Relaxed structures: amorphous SiO2/HfO2 with an oxide layer of 75% Rb and 25% La

Each slab has the added oxide between SiO2 below and HfO2 above. Learned potentials melted, quenched and relaxed it. DFT then relaxed only its middle, for up to 12 steps.

A slab (Hf24La2O102Rb6Si24), relaxed in r2SCAN:
158
Lattice="10.5 0 0 0 10.5 0 0 0 29" pbc="T T F"
O 3.967 4.629 5.005
O 3.258 1.998 5.24
O 1.226 3.705 5.296
O 4.621 7.228 5.338
Si 2.859 3.557 5.6
O 6.643 5.344 5.668
Si 5.016 5.669 5.752
O 9.304 4.615 6.048
O 6.356 9.007 6.003
O 9.648 1.973 6.069
O 8.404 7.239 6.106
O 3.869 9.921 6.057
O 8.76 9.915 6.23
Si 10.417 3.417 6.279
Si 4.815 8.59 6.272
Si 8.084 5.656 6.433
Si 3.644 0.997 6.487
Si 7.81 8.662 6.635
Si 8.967 0.831 7.017
O 5.014 1.647 7.076
O 2.965 3.715 7.212
O 4.716 5.544 7.33
O 2.458 1.23 7.629
O 7.546 1.38 7.576
O 0.539 3.223 7.798
O 4.599 8.04 7.801
O 2.336 6.853 7.986
O 8.011 5.58 8.062
Si 6.07 1.26 8.223
Si 2.073 2.758 8.164
Si 3.93 6.607 8.228
O 9.85 0.458 8.312
O 7.625 8.585 8.268
O 5.637 10.237 8.591
O 10.43 6.488 8.785
O 0.984 8.976 8.877
Si 1.221 7.386 9.035
Si 9.043 5.773 9.326
Si 6.941 9.576 9.416
O 5.747 2.191 9.487
Si 10.441 10.037 9.47
O 2.396 2.818 9.729
O 4.045 6.232 9.823
O 7.537 0.486 10.007
O 9.152 4.345 10.023
Rb 3.434 10.141 10.023
O 9.347 9.138 10.194
O 0.827 0.318 10.573
O 8.497 6.677 10.565
O 1.779 7.274 10.556
O 6.879 8.609 10.73
Si 6.507 1.575 10.831
O 9.725 2.215 11.117
Si 2.942 6.264 11.088
Si 8.428 8.186 11.104
Si 2.679 3.243 11.332
O 7.32 2.872 11.381
Si 8.835 3.53 11.422
O 2.219 4.843 11.352
Si 0.323 1.303 11.775
O 5.699 0.747 11.865
O 4.104 3.094 11.926
Rb 6.026 5.282 11.893
O 1.602 2.23 12.173
O 3.672 6.933 12.34
O 9.024 8.358 12.584
O 8.991 4.261 12.802
O 10.134 0.377 12.925
Rb 3.518 0.119 13.166
O 5.435 8.503 13.466
Si 9.337 9.598 13.662
Si 4.187 7.437 13.876
O 7.786 10.086 14.001
Rb 6.64 2.241 14.151
Rb 10.155 6.186 14.474
Si 6.611 8.996 14.527
O 4.893 6.166 14.556
O 2.985 8.178 14.63
O 10.258 9.131 14.856
O 7.467 7.715 14.981
Rb 10.224 2.262 15.241
O 2.154 0.814 15.309
O 5.75 9.723 15.693
La 6.586 6.003 16.091
Hf 3.324 2.057 16.271
O 4.982 3.271 16.33
O 1.972 3.485 16.366
La 1.649 9.341 16.386
O 8.411 4.63 16.482
O 3.748 0.31 17.4
O 10.242 0.101 17.677
Hf 5.338 9.539 17.666
O 7.149 0.175 17.823
O 10.165 7.936 17.805
O 3.821 8.093 17.785
O 6.972 8.045 17.874
O 10.418 2.701 18.02
O 7.009 2.953 18.213
Hf 8.747 9.408 18.207
O 3.377 2.547 18.253
Hf 5.113 3.745 18.299
Hf 1.681 3.834 18.301
Hf 8.847 3.983 18.285
O 0.31 5.239 18.422
O 5.888 5.582 18.439
O 3.312 5.081 18.753
Hf 10.327 6.859 19.43
Hf 3.502 6.965 19.37
O 1.744 0.109 19.519
O 5.251 0.055 19.528
Hf 0.021 1.212 19.459
Hf 7.041 1.353 19.521
O 8.54 5.582 19.456
Hf 6.974 6.875 19.54
Hf 3.457 1.023 19.593
O 8.762 0.138 19.807
O 1.695 7.593 19.921
O 5.211 2.628 20.013
O 1.621 2.684 20.022
O 8.74 2.654 20.015
O 8.67 8.069 19.969
O 5.212 7.778 20.067
O 3.454 1.458 21.658
O 6.951 1.46 21.657
O 10.45 1.457 21.654
O 3.454 6.708 21.657
O 6.947 6.708 21.659
O 10.452 6.707 21.654
O 3.455 3.985 21.849
O 10.454 3.983 21.849
O 3.454 9.234 21.85
O 6.95 9.236 21.848
O 10.452 9.235 21.849
O 6.949 3.986 21.851
Hf 1.704 2.869 22.137
Hf 5.202 2.868 22.141
Hf 8.701 2.869 22.138
Hf 1.702 8.12 22.136
Hf 5.202 8.118 22.139
Hf 8.701 8.12 22.138
Hf 3.454 0.204 23.241
Hf 6.953 0.205 23.241
Hf 10.453 0.207 23.238
Hf 3.454 5.454 23.24
Hf 6.951 5.454 23.242
Hf 10.453 5.455 23.237
O 1.698 1.5 23.611
O 5.206 1.498 23.617
O 8.704 1.499 23.613
O 1.699 6.748 23.607
O 5.202 6.747 23.615
O 8.704 6.746 23.608
O 1.705 4.306 23.664
O 5.2 4.304 23.672
O 8.701 4.305 23.664
O 1.705 9.559 23.662
O 5.203 9.555 23.668
O 8.701 9.557 23.664

A slab (Hf24La2O102Rb6Si24), relaxed in r2SCAN:
158
Lattice="10.5 0 0 0 10.5 0 0 0 30" pbc="T T F"
O 2.502 4.258 5.375
O 5.231 5.897 5.597
O 10.445 3.09 5.793
Si 3.899 4.96 6.024
O 7.493 2.953 6.219
O 7.966 6.501 6.254
Si 1.437 3.488 6.388
O 4.702 3.563 6.352
Si 9.06 3.06 6.734
Si 6.396 6.218 6.741
O 0.376 6.528 6.767
O 3.147 6.063 6.997
O 2.119 2.193 7.052
Si 6.14 3.351 7.101
Si 9.309 6.097 7.137
O 9.16 4.525 7.378
O 5.918 7.503 7.597
O 1.319 4.409 7.748
O 6.425 4.864 7.678
Si 1.668 5.991 7.687
O 9.197 1.808 7.767
O 5.834 2.175 8.171
O 5.696 10.062 8.335
O 3.481 0.656 8.417
Si 2.323 1.757 8.605
O 9.209 6.753 8.585
Si 5.029 0.92 8.835
Si 6.169 8.598 8.756
O 7.749 8.847 8.948
O 0.892 1.212 9.126
Si 9.854 1.72 9.25
O 1.892 6.64 9.167
O 3.018 2.879 9.545
Si 8.726 7.744 9.747
O 9.9 3.167 9.982
O 5.398 8.618 10.237
O 9.204 0.621 10.266
O 10.212 8.196 10.255
O 5.159 0.882 10.435
Si 0.846 6.991 10.543
O 10.408 5.628 10.668
Rb 4.047 6.456 10.854
O 7.814 7.01 10.853
Rb 7.232 2.818 10.976
Si 2.972 3.057 11.171
Si 0.062 4.118 11.163
Si 5.007 9.924 11.196
O 1.66 3.958 11.424
O 4.328 3.817 11.586
O 3.498 9.711 11.721
Si 9.71 0.097 11.767
O 1.735 7.266 11.786
O 2.72 1.645 11.866
O 0.804 10.292 11.87
O 6.388 5.374 12.213
O 8.683 9.434 12.309
Si 2.318 0.166 12.409
O 6.092 10.149 12.353
O 9.825 3.729 12.536
Si 7.586 6.518 12.455
O 9.333 1.276 12.771
Si 5.257 4.374 12.901
O 6.745 7.808 13.13
Si 7.26 9.331 13.126
O 6.062 3.044 13.311
O 8.857 6.24 13.301
Si 9.782 2.538 13.713
O 4.285 5.131 13.89
Rb 1.17 5.516 13.923
O 2.432 0.1 13.991
O 0.751 2.347 14.321
O 7.246 10.021 14.594
O 8.56 2.728 14.726
Rb 4.154 8.397 14.825
Rb 0.26 8.8 14.897
Hf 6.524 2.493 15.171
O 4.401 2.188 15.338
Hf 2.442 1.719 15.444
O 6.394 4.129 16.003
O 2.47 6.586 16.031
Si 7.248 9.908 16.249
La 4.145 4.625 16.277
O 2.083 3.434 16.46
O 7.178 1.038 16.726
O 8.688 9.353 16.658
Rb 9.059 4.783 16.81
O 5.892 9.283 16.822
O 2.16 0.44 16.866
O 0.773 8.56 17.727
Hf 2.099 6.982 17.876
O 3.537 8.454 18.154
O 3.893 2.855 18.345
O 3.338 5.401 18.339
Si 7.306 1.399 18.39
O 0.023 2.83 18.497
O 7.409 2.99 18.495
Hf 1.872 3.596 18.536
Hf 9.358 9.066 18.585
Hf 2.085 10.048 18.622
O 0.809 5.435 18.655
O 9.174 7.055 18.678
O 8.663 0.684 18.93
Hf 5.302 9.292 18.905
O 7.303 8.801 18.963
O 5.965 0.81 19.085
O 1.926 1.508 19.52
O 6.386 5.614 19.53
O 0.305 10.126 19.619
O 3.788 10.399 19.747
Hf 10.335 1.591 19.959
Hf 3.989 1.935 20.015
Hf 7.396 3.976 20.217
Hf 10.49 6.501 20.228
Hf 7.472 7.185 20.178
O 1.889 7.313 20.196
La 4.092 5.65 20.421
O 2.516 3.628 20.577
O 8.764 5.47 20.643
O 5.541 8.056 20.593
O 9.017 2.873 20.795
O 5.515 3.282 20.751
O 9.243 8.218 20.76
O 0.33 1.719 22.358
O 3.828 1.719 22.358
O 7.33 1.721 22.357
O 0.331 6.969 22.36
O 3.829 6.969 22.361
O 7.333 6.97 22.36
O 0.336 4.246 22.555
O 3.835 4.245 22.554
O 7.335 4.248 22.552
O 0.334 9.495 22.554
O 3.834 9.495 22.554
O 7.334 9.496 22.552
Hf 2.084 3.131 22.844
Hf 5.585 3.132 22.842
Hf 9.085 3.133 22.842
Hf 2.083 8.381 22.846
Hf 5.584 8.383 22.843
Hf 9.084 8.382 22.844
Hf 0.334 0.468 23.942
Hf 3.835 0.468 23.943
Hf 7.335 0.468 23.941
Hf 0.336 5.717 23.945
Hf 3.836 5.716 23.945
Hf 7.336 5.717 23.944
O 2.081 1.761 24.317
O 5.582 1.762 24.313
O 9.082 1.762 24.314
O 2.081 7.01 24.32
O 5.582 7.011 24.316
O 9.084 7.012 24.318
O 2.087 4.569 24.369
O 5.587 4.57 24.368
O 9.085 4.571 24.368
O 2.085 9.819 24.368
O 5.586 9.82 24.367
O 9.084 9.82 24.368

A slab (Hf24La2O102Rb6Si24), relaxed in r2SCAN:
158
Lattice="10.5 0 0 0 10.5 0 0 0 29" pbc="T T F"
O 4.016 4.548 5.119
O 1.372 5.433 5.238
O 9.2 5.596 5.191
O 5.059 8.904 5.2
O 6.581 5.103 5.325
O 3.246 7.139 5.299
O 7.426 7.683 5.364
O 7.062 10.428 5.437
O 5.934 2.507 5.483
O 8.515 2.015 5.586
O 2.529 9.743 5.577
Si 2.9 5.617 5.706
O 0.161 3.307 5.759
Si 5.436 4.038 5.79
Si 7.759 6.128 5.773
O 0.315 0.647 5.889
Si 0.003 4.905 5.912
Si 3.629 8.592 5.87
Si 6.535 8.962 5.866
Si 7.073 1.446 6.017
Si 9.963 1.967 6.289
Si 1.467 10.311 6.662
O 2.956 5.472 7.332
O 5.168 4.098 7.406
O 7.894 6.068 7.384
O 0.84 8.974 7.381
O 10.377 5.223 7.511
O 3.792 8.636 7.506
O 6.391 8.9 7.505
O 7.075 1.338 7.635
O 2.117 0.875 7.736
O 9.82 1.981 7.909
O 5.305 6.587 7.865
Si 4.356 5.309 8.13
O 4.625 1.343 8.214
Si 5.158 8.145 8.248
Si 9.157 5.873 8.364
Si 0.095 8.665 8.782
Si 3.155 1.29 8.924
Si 6.089 1.602 8.91
O 9.694 7.328 8.884
O 9.644 9.963 8.999
Si 9.811 1.061 9.213
O 6.524 3.066 9.505
O 8.61 4.903 9.562
O 2.961 2.695 9.691
O 4.124 5.315 9.702
O 5.085 8.29 9.826
O 3.07 0.06 10.003
O 1.202 8.589 9.972
O 0.62 1.354 10.114
O 8.588 1.479 10.146
O 6.032 0.588 10.191
Si 7.442 4.095 10.367
Si 2.176 9.536 10.852
O 6.42 5.17 10.984
Si 2.563 3.495 11.111
O 1.477 4.604 11.078
Si 4.82 5.239 11.171
Si 4.744 8.198 11.389
Si 0.867 1.297 11.728
Si 8.505 1.817 11.728
O 8.06 3.365 11.706
O 3.204 8.622 11.692
Si 5.978 0.367 11.815
O 3.994 4.026 11.822
O 4.713 6.681 11.956
O 1.235 10.23 11.995
O 2.064 2.257 12.126
O 5.783 9.226 12.092
O 7.505 0.714 12.332
O 9.947 1.627 12.456
O 4.947 1.212 12.643
Rb 8.951 8.871 12.883
Rb 1.704 6.377 13.033
Hf 5.06 2.081 14.544
O 5.587 4.002 14.506
Rb 0.749 3.132 14.74
Rb 3.353 8.941 14.821
O 6.886 1.572 15.226
O 3.251 2.826 15.219
O 8.858 9.949 15.171
O 1.622 0.579 15.46
Rb 8.007 3.945 15.552
O 2.355 6.112 15.647
O 4.414 0.537 15.712
O 0.439 8.118 16.073
La 4.208 4.763 16.199
Hf 0.104 10.107 16.255
Hf 7.692 0.412 16.578
O 9.544 1.528 16.643
Rb 8.204 7.371 16.587
Hf 3.093 1.459 16.833
O 4.75 2.74 17.26
Hf 1.671 6.998 17.267
O 6.378 9.462 17.382
O 2.609 8.666 17.712
O 9.145 9.635 17.673
O 2.002 3.249 17.803
O 9.452 4.02 17.773
O 6.061 4.905 17.857
O 1.35 0.597 18.038
Hf 0.048 2.381 18.232
O 3.308 5.965 18.296
O 6.787 1.338 18.494
O 3.954 0.63 18.706
O 0.684 5.97 18.733
Hf 5.859 3.172 18.849
O 8.071 6.569 19.139
Hf 5.798 10.167 19.111
Hf 2.297 4.583 19.323
Hf 2.499 9.809 19.29
Hf 9.268 5.07 19.436
O 9.526 1.313 19.455
La 5.865 6.484 19.545
Hf 9.352 9.917 19.579
O 4.179 3.781 19.91
O 7.568 3.886 19.945
O 4.293 8.842 19.935
O 0.514 3.671 19.97
O 0.648 9.072 19.961
O 7.471 9.195 19.985
O 2.364 5.048 21.603
O 5.866 5.049 21.602
O 9.364 5.048 21.602
O 2.362 10.3 21.615
O 5.865 10.299 21.613
O 9.362 10.3 21.617
O 2.364 2.519 21.802
O 5.861 2.52 21.803
O 9.362 2.521 21.804
O 2.364 7.774 21.807
O 5.862 7.773 21.806
O 9.364 7.773 21.808
Hf 0.613 3.634 22.084
Hf 4.113 3.633 22.086
Hf 7.612 3.635 22.085
Hf 0.613 8.887 22.099
Hf 4.114 8.886 22.097
Hf 7.613 8.887 22.098
Hf 5.862 1.048 23.196
Hf 2.363 1.05 23.197
Hf 9.361 1.052 23.198
Hf 2.363 6.295 23.189
Hf 5.862 6.296 23.189
Hf 9.362 6.294 23.189
O 0.613 2.196 23.614
O 4.111 2.194 23.617
O 7.611 2.196 23.615
O 0.613 5 23.559
O 4.114 4.999 23.559
O 7.615 5 23.559
O 0.613 7.44 23.618
O 4.112 7.44 23.619
O 7.611 7.44 23.618
O 0.614 10.254 23.574
O 4.117 10.252 23.571
O 7.611 10.253 23.573

A slab (Hf24La2O102Rb6Si24), relaxed in r2SCAN:
158
Lattice="10.5 0 0 0 10.5 0 0 0 30" pbc="T T F"
O 6.726 3.791 5.415
O 4.233 2.712 5.485
O 1.91 1.123 5.875
O 9.252 4.657 5.912
Si 5.255 3.833 6.101
O 4.84 5.424 6.079
O 0.233 6.815 6.229
O 0.331 9.541 6.25
Si 3.357 1.663 6.402
Si 7.985 3.82 6.443
O 4.16 0.255 6.629
O 8.543 8.26 6.704
O 8.288 2.269 6.762
Si 10.364 5.351 6.867
Si 10.164 8.204 6.864
Si 1.011 0.326 6.976
O 1.026 4.237 7.01
O 6.202 9.382 7.103
O 4.175 7.852 7.235
Si 4.406 6.244 7.445
Si 4.647 9.438 7.482
O 10.489 1.35 7.682
O 2.946 2.609 7.683
O 5.408 3.419 7.697
O 7.623 4.59 7.834
O 3.037 5.492 7.836
Si 7.622 9.087 7.757
Si 8.918 1.454 8
Si 2.288 4.052 8.011
O 8.337 10.475 8.094
O 1.908 10.267 8.201
O 9.9 5.67 8.399
O 10.433 8.205 8.478
Si 6.268 4.406 8.687
O 5.475 5.844 8.654
O 4.267 9.809 9.024
O 7.386 8.302 9.142
O 8.599 2.178 9.398
Si 10.288 6.881 9.405
Si 2.712 9.793 9.515
O 2.141 3.942 9.634
O 2.363 8.309 9.963
Rb 4.402 2.071 10.149
O 6.642 3.824 10.131
O 1.013 6.242 10.17
O 9.182 7.084 10.541
O 2.514 0.363 10.723
Si 7.611 2.51 10.656
Si 7.833 8.013 10.718
Si 1.953 5.118 10.751
O 3.29 5.995 11.098
O 6.632 1.474 11.259
Si 2.94 7.617 11.348
O 8.388 9.389 11.445
O 0.297 1.296 11.591
O 6.847 7.255 11.702
O 8.701 3.049 11.788
O 4.115 8.505 11.868
O 1.33 4.43 12.048
Si 1.776 0.851 12.083
O 1.698 7.603 12.4
Si 9.681 2.007 12.551
Rb 5.531 4.641 12.652
O 2.443 2.19 12.78
Si 8.797 9.668 13.001
O 8.912 0.787 13.247
O 1.857 10.188 13.197
O 10.171 8.865 13.337
Si 1.524 3.48 13.357
Rb 8.984 5.994 13.492
Si 1.261 8.671 13.543
La 5.572 8.278 13.611
O 0.021 2.862 13.659
O 7.743 9.114 14.036
O 2.016 4.283 14.605
O 4.816 6.374 14.667
Rb 6.706 1.767 15.016
O 7.14 4.444 15.009
O 1.765 8.156 14.954
O 5.643 9.664 15.456
La 2.83 6.143 15.893
O 7.338 7.194 15.876
Rb 2.531 0.252 15.959
Hf 6.125 5.614 16.113
Hf 7.381 9.113 16.234
O 8.964 10.413 16.187
O 4.359 4.368 16.381
Rb 9.818 3.639 16.56
O 4.604 1.558 17.237
O 4.735 6.96 17.365
Hf 9.681 0.171 17.985
O 0.762 1.484 17.98
O 8.437 1.769 18.046
Hf 4.688 3.391 18.028
O 1.213 5.916 17.975
O 8.745 8.645 18.041
O 8.948 5.669 18.137
O 6.408 9.504 18.082
O 6.266 4.781 18.203
O 0.826 8.983 18.253
Hf 10.097 7.22 18.629
Hf 4.954 0.268 18.733
Si 4.639 7.242 18.93
O 2.965 3.508 19.054
O 3.931 8.728 19.111
O 5.732 2.218 19.388
O 3.101 0.487 19.509
Hf 7.632 5.449 19.572
Hf 1.647 1.939 19.669
Hf 1.928 5.269 19.724
O 3.68 6.158 19.65
Hf 7.644 1.844 19.835
Hf 7.509 8.916 19.776
Hf 2.01 9.163 19.822
O 8.699 0.025 19.89
O 6.031 7.207 19.874
O 8.162 3.694 20.187
O 8.685 7.215 20.16
O 0.733 3.665 20.308
O 0.949 7.171 20.257
O 0.765 0.168 20.361
O 6.109 10.483 20.378
O 1.94 1.884 21.948
O 7.19 1.887 21.947
O 1.938 5.375 21.949
O 7.189 5.377 21.949
O 1.936 8.875 21.945
O 7.186 8.88 21.944
O 4.663 1.877 22.148
O 9.911 1.878 22.142
O 4.66 5.375 22.149
O 9.91 5.377 22.145
O 4.658 8.873 22.142
O 9.909 8.879 22.136
Hf 0.524 0.128 22.428
Hf 5.772 0.125 22.429
Hf 0.527 3.628 22.432
Hf 5.777 3.627 22.436
Hf 0.523 7.127 22.428
Hf 5.772 7.125 22.431
Hf 3.188 1.874 23.535
Hf 8.438 1.876 23.532
Hf 3.187 5.372 23.537
Hf 8.438 5.377 23.534
Hf 3.185 8.871 23.532
Hf 8.437 8.877 23.528
O 1.89 0.129 23.902
O 7.141 0.131 23.901
O 1.893 3.627 23.91
O 7.144 3.63 23.911
O 1.89 7.124 23.904
O 7.142 7.132 23.903
O 4.33 0.119 23.955
O 9.582 0.125 23.953
O 4.336 3.623 23.961
O 9.586 3.626 23.955
O 4.331 7.124 23.959
O 9.583 7.13 23.954

A slab (Hf24La2O102Rb6Si24), relaxed in r2SCAN:
158
Lattice="10.5 0 0 0 10.5 0 0 0 30" pbc="T T F"
O 2.177 1.953 5.241
O 4.917 3.121 5.503
O 10.025 1.533 5.659
O 7.594 2.522 5.755
O 1.139 9.95 5.761
O 7.888 10.375 5.888
Si 1.027 1.058 6.019
Si 3.613 2.255 6.014
O 4.228 0.771 6.188
Si 8.544 1.323 6.304
Si 6.32 3.353 6.34
O 6.665 4.953 6.348
O 7.317 7.693 6.285
O 0.892 7.412 6.5
O 9.104 5.886 6.621
O 3.289 8.769 6.639
O 0.946 4.78 6.842
Si 1.653 8.799 6.808
Si 7.544 6.204 6.928
Si 7.343 9.203 6.888
Si 0.102 6.146 7.15
Si 4.272 9.977 7.158
O 3.107 3.1 7.314
O 5.803 9.532 7.28
O 1.308 1.248 7.625
O 6.145 2.661 7.819
Si 2.081 4.221 7.849
O 8.712 1.345 7.949
O 3.034 5.487 8.205
O 8.376 9.32 8.168
O 1.35 9.315 8.35
O 3.615 0.023 8.543
O 7.179 6.339 8.507
Si 2.012 0.276 8.736
O 10.498 6.438 8.729
O 1.209 3.538 9.037
O 8.245 4.305 8.998
Si 8.544 0.18 9.072
Si 6.622 3.721 9.062
O 5.442 4.815 9.105
Si 3.914 5.11 9.627
Si 9.347 5.463 9.601
Si 7.267 7.281 9.806
O 7.357 0.711 10.064
O 2.019 1.175 10.08
Si 2.015 2.795 10.23
O 3.432 3.57 10.206
O 9.649 10.262 10.202
O 6.529 3.073 10.525
O 8.567 6.636 10.458
O 6.269 8.189 10.486
O 10.195 4.756 10.732
O 3.806 6.128 10.794
Si 7.466 1.921 11.144
O 8.97 2.524 11.309
O 1.194 2.923 11.627
O 1.154 9.35 11.681
Si 10.182 3.504 11.757
Si 10.157 9.77 11.752
Rb 1.424 6.77 11.906
O 9.158 8.606 12.418
O 6.757 1.525 12.552
Rb 5.585 5.716 12.705
O 9.956 0.574 12.767
Rb 2.431 0.589 13.139
Rb 6.231 9.27 13.122
O 10.14 4.18 13.206
O 8.424 6.178 13.323
O 7.606 3.77 13.462
Si 9.125 7.638 13.794
Si 7.127 2.297 13.972
Si 8.839 4.752 13.994
Si 9.837 0.854 14.387
O 0.026 7.334 14.483
O 8.232 1.296 14.645
O 0.163 2.148 14.861
O 8.059 8.188 14.878
O 6.013 2.52 15.086
O 10.309 10.102 15.216
O 8.888 4.607 15.575
O 5.31 7.286 15.581
O 5.691 10.287 15.585
Rb 2.572 6.601 15.662
Rb 3.051 2.242 16.353
La 6.499 5.439 16.459
O 1.121 4.329 16.647
La 9.542 8.55 16.642
Hf 6.57 1.209 16.693
Hf 10.157 2.978 16.698
O 4.451 4.665 16.821
Hf 5.66 8.722 16.849
O 8.161 2.505 17.29
O 7.636 10.117 17.394
O 0.667 1.476 17.623
O 3.996 9.157 17.828
O 5.055 1.249 17.901
O 6.556 7.255 18.079
O 10.358 6.855 18.25
O 2.886 6.267 18.442
Hf 1.105 5.057 18.5
O 9.868 4.016 18.577
O 6.37 4.382 18.589
Hf 4.269 4.63 18.784
O 9.883 9.582 18.867
O 2.568 3.729 19.094
Hf 8.007 3.467 19.153
Hf 0.8 0.497 19.349
Hf 4.458 10.444 19.349
O 6.3 9.601 19.451
Hf 8.1 10.463 19.55
O 2.76 1.025 19.726
O 6.904 1.792 19.656
O 9.648 1.575 19.813
Hf 2.891 7.409 20.13
Hf 6.451 7.568 20.118
Hf 10.059 7.599 20.082
O 1.362 8.716 20.085
O 8.101 5.86 20.324
O 4.695 5.96 20.318
O 1.08 6.002 20.403
O 4.439 8.55 20.439
O 8.252 8.521 20.424
O 4.621 3.338 21.041
O 8.144 3.32 21.246
O 1.121 3.291 21.282
O 4.73 0.814 21.419
O 8.054 0.699 21.523
O 0.991 0.809 21.481
Hf 2.863 2.281 21.535
Hf 6.341 2.255 21.664
Hf 9.917 2.316 21.778
O 9.877 6.749 22.079
O 2.863 6.753 22.08
O 6.365 6.752 22.074
Hf 1.135 5.215 22.278
Hf 4.635 5.218 22.277
Hf 8.14 5.216 22.276
O 6.374 9.325 22.745
O 2.884 4.23 22.775
O 6.385 4.232 22.774
O 9.884 4.226 22.784
O 2.868 9.323 22.756
O 9.868 9.319 22.759
Hf 1.114 10.422 23.304
Hf 4.615 10.424 23.294
Hf 8.116 10.424 23.305
O 2.874 1.26 23.459
O 6.372 1.26 23.461
O 9.875 1.256 23.477
Hf 2.871 7.655 23.885
Hf 6.372 7.66 23.88
Hf 9.874 7.652 23.887
O 1.125 6.401 24.024
O 4.624 6.405 24.017
O 8.125 6.407 24.015
O 1.12 8.842 24.605
O 4.627 8.846 24.597
O 8.114 8.845 24.605

A slab (Hf24La2O102Rb6Si24), relaxed in r2SCAN:
158
Lattice="10.5 0 0 0 10.5 0 0 0 29" pbc="T T F"
O 4.544 0.043 5.144
O 7.251 0.693 5.061
O 0.292 7.362 5.091
O 1.915 9.595 5.216
O 9.718 9.804 5.176
O 3.735 7.748 5.286
O 5.562 2.706 5.534
O 0.119 4.393 5.509
Si 5.759 1.071 5.698
Si 0.486 8.895 5.661
Si 3.477 9.357 5.666
Si 8.717 0.44 5.793
O 9.642 1.796 5.791
O 4.323 5.068 5.791
Si 0.344 5.976 5.988
Si 3.5 6.407 6.248
Si 5.507 4.121 6.406
Si 10.071 3.192 6.503
O 6.832 5.11 6.538
O 1.92 6.02 6.465
O 9.479 6.137 6.917
O 5.866 0.78 7.294
O 8.721 3.647 7.268
O 0.529 8.757 7.295
O 3.595 9.379 7.295
O 8.28 10.356 7.264
Si 8.234 5.179 7.405
O 0.654 3.058 7.719
O 4.152 6.838 7.675
O 6.113 8.684 7.68
O 5.189 3.599 7.914
Si 6.819 10.139 7.947
O 3.213 1.601 8.023
Si 4.563 8.34 8.099
O 0.574 0.648 8.291
Si 1.69 2.02 8.601
Si 0.458 9.596 8.667
Si 4.06 2.814 8.815
O 7.702 5.572 8.897
O 2.656 3.541 9.214
O 7.032 10.163 9.509
O 9.69 9.196 9.59
O 4.413 8.697 9.658
O 1.729 9.318 9.663
O 4.934 2.383 10.147
O 1.684 1.516 10.26
Rb 9.551 2.778 10.335
Si 7.058 5.558 10.417
Rb 2.077 6.022 10.52
O 6.987 3.975 10.819
O 5.589 6.159 10.809
Si 1.792 10.493 10.809
Si 7.093 10.371 11.088
O 7.279 1.469 11.18
Si 6.138 2.645 11.233
Si 4.345 9.132 11.21
Si 9.808 9.162 11.22
O 8.051 6.49 11.258
O 3.199 10.25 11.556
O 10.274 7.706 11.705
O 5.734 9.787 11.724
O 0.452 10.234 11.718
O 10.108 4.953 11.826
O 8.373 9.659 11.782
O 3.976 7.802 12.021
Si 9.41 6.368 12.149
Si 4.95 6.492 12.342
Rb 2.874 2.891 12.592
O 5.566 2.515 12.707
O 4.064 5.314 12.944
O 5.931 6.875 13.554
O 9.2 6.331 13.723
O 7.822 3.203 13.792
Hf 9.498 4.281 13.945
O 0.666 3.362 14.029
Si 6.362 2.551 14.239
O 6.432 1.126 14.925
O 5.324 3.605 14.933
Hf 5.2 5.549 14.992
Rb 8.947 10.48 15.134
Rb 4.543 9.587 15.251
O 9.439 4.688 15.881
O 6.892 5.713 16.067
O 3.723 6.151 16.117
La 1.59 3.11 16.183
O 3.07 1.382 16.37
O 0.011 1.655 16.558
O 7.488 3.151 16.744
Si 7.994 4.64 16.652
Rb 10.374 7.069 17.099
La 6.615 1.342 17.831
O 1.73 4.884 17.913
O 7.867 8.109 17.929
O 4.868 10.197 17.988
O 8.287 5.273 18.144
O 8.649 0.165 18.159
Hf 3.182 0.845 18.242
O 5.208 5.046 18.233
Hf 3.417 6.109 18.161
O 1.401 10.16 18.179
Hf 10.41 1.106 18.438
O 4.88 7.578 18.507
Hf 6.693 6.69 18.639
O 1.781 2.251 18.839
O 4.498 2.268 18.868
O 2.298 7.527 18.95
O 9.955 2.903 19.257
O 6.982 2.839 19.628
O 10.082 8.043 19.646
Hf 8.434 9.165 19.622
Hf 1.33 4.04 19.694
Hf 5.201 3.829 19.796
Hf 8.513 4.115 19.831
Hf 1.296 8.967 19.822
Hf 5.127 9.21 19.765
O 3.252 4.934 20.103
O 6.67 10.478 20.14
O 6.786 7.943 20.195
O 3.274 10.186 20.188
O 10.258 0.035 20.277
O 10.273 5.191 20.293
O 6.772 5.312 20.289
O 1.498 4.018 21.894
O 4.998 4.016 21.892
O 8.495 4.018 21.895
O 1.499 9.268 21.891
O 4.996 9.265 21.893
O 8.495 9.268 21.89
O 1.498 1.295 22.087
O 4.997 1.292 22.088
O 8.496 1.294 22.086
O 1.496 6.543 22.085
O 4.997 6.54 22.087
O 8.496 6.543 22.087
Hf 3.246 0.177 22.378
Hf 6.746 0.177 22.378
Hf 10.247 0.18 22.374
Hf 3.245 5.427 22.376
Hf 6.746 5.427 22.378
Hf 10.246 5.428 22.378
Hf 1.498 2.763 23.478
Hf 4.998 2.762 23.476
Hf 8.497 2.763 23.478
Hf 1.498 8.013 23.474
Hf 4.997 8.011 23.476
Hf 8.497 8.013 23.474
O 3.248 4.054 23.849
O 6.747 9.304 23.849
O 10.246 9.306 23.844
O 3.247 1.613 23.905
O 6.747 1.613 23.904
O 10.247 1.615 23.902
O 6.744 4.054 23.85
O 10.247 4.056 23.851
O 3.246 6.863 23.901
O 6.747 6.863 23.903
O 10.247 6.866 23.902
O 3.246 9.304 23.85
